Relaxed structures from a DFT study of the aqueous cleavage of the Si-N bond of Si(NH2)F2-NHSiH3 (a cluster model of silicon nitride) by HF2⁻; 3 further explicit waters

They can include metastable forms and fragments. Learned potentials proposed many of the starting structures.

The reactants' complex (4 F, 13 H, 2 N, 3 O and 2 Si atoms, charge -1, singlet), relaxed in B3LYP-D4 in a continuum of water:
24
pbc="F F F"
N 0.726 2.625 -0.377
Si 1.57 1.246 0.126
F 3.004 1.534 0.813
F 2.014 0.501 -1.234
N 0.69 0.294 1.193
Si 1.216 -0.778 2.459
F -2.149 -2.215 0.478
F -2.186 0.031 0.918
O 0.024 -2.486 -1.095
O -1.81 1.471 -1.329
O -0.764 -0.537 -2.988
H 1.074 3.152 -1.178
H 0.369 3.263 0.335
H -0.333 0.298 1.054
H 2.658 -1.062 2.271
H 1.019 -0.182 3.806
H 0.438 -2.037 2.394
H -2.181 -1.138 0.696
H -0.76 -2.456 -0.499
H 0.014 -3.377 -1.476
H -2.037 0.956 -0.52
H -0.988 1.945 -1.073
H -0.468 -1.224 -2.352
H -1.14 0.175 -2.422

The products' complex (4 F, 13 H, 2 N, 3 O and 2 Si atoms, charge -1, singlet), relaxed in B3LYP-D4 in a continuum of water:
24
pbc="F F F"
N 1.724 -2.734 1.768
Si 0.18 -1.642 1.237
F 0.216 -2.403 -0.294
F -1.23 -0.763 0.817
N -1.301 2.333 -2.187
Si -0.569 0.9 -2.856
F 0.221 -0.959 2.789
F -0.797 -2.917 1.82
O 0.901 2.188 1.43
O -1.8 1.913 0.59
O 1.272 -0.402 0.681
H 1.475 -3.453 2.454
H 2.462 -2.16 2.186
H 2.141 -3.217 0.968
H -1.498 -0.231 -2.626
H -0.279 0.977 -4.314
H 0.708 0.67 -2.141
H -0.718 3.173 -2.189
H 1.368 -0.403 -0.28
H 1.087 1.245 1.189
H -1.645 0.952 0.698
H -1.653 2.072 -0.378
H -0.049 2.275 1.203
H -2.217 2.584 -2.565

An intermediate (4 F, 13 H, 2 N, 3 O and 2 Si atoms, charge -1, singlet), relaxed in B3LYP-D4 in a continuum of water:
24
pbc="F F F"
N -0.483 1.41 -0.978
Si -0.076 1.469 0.749
F 1.43 0.656 0.386
F 0.805 2.783 1.198
N -0.446 0.23 1.901
Si 0.641 -0.973 2.526
F -1.516 2.315 1.078
F 0.503 3.288 -2.237
O 1.89 -1.304 -1.451
O -0.689 -1.976 -2.131
O -2.199 -1.561 0.182
H -0.132 0.582 -1.463
H -1.487 1.471 -1.158
H -1.264 0.418 2.481
H 1.894 -0.408 3.09
H 1.009 -1.977 1.5
H -0.081 -1.67 3.622
H 0.077 2.476 -1.678
H 2.375 -0.899 -2.186
H 1.793 -0.589 -0.787
H 0.246 -1.722 -1.931
H -0.973 -1.355 -2.818
H -1.663 -1.693 -0.634
H -1.653 -0.969 0.736

An intermediate (4 F, 13 H, 2 N, 3 O and 2 Si atoms, charge -1, singlet), relaxed in B3LYP-D4 in a continuum of water:
24
pbc="F F F"
N -0.734 -2.349 -0.636
Si -1.366 -1.397 0.63
F -2.882 -0.77 0.684
F -1.844 -2.735 1.522
N -0.833 0.245 -0.317
Si -1.467 1.821 0.296
F -0.436 -0.867 1.875
F 1.909 0.513 -0.396
O 1.681 2.23 -2.359
O 1.743 1.172 2.14
O 2.246 -2.107 -0.224
H -0.938 -3.346 -0.66
H -0.541 -1.985 -1.565
H 0.215 0.29 -0.352
H -0.526 2.878 -0.132
H -1.554 1.759 1.766
H -2.793 2.029 -0.319
H -1.12 0.158 -1.3
H 1.778 1.587 -1.607
H 1.024 2.869 -2.046
H 1.865 0.954 1.18
H 1.064 0.542 2.426
H 2.199 -1.121 -0.298
H 1.308 -2.37 -0.306
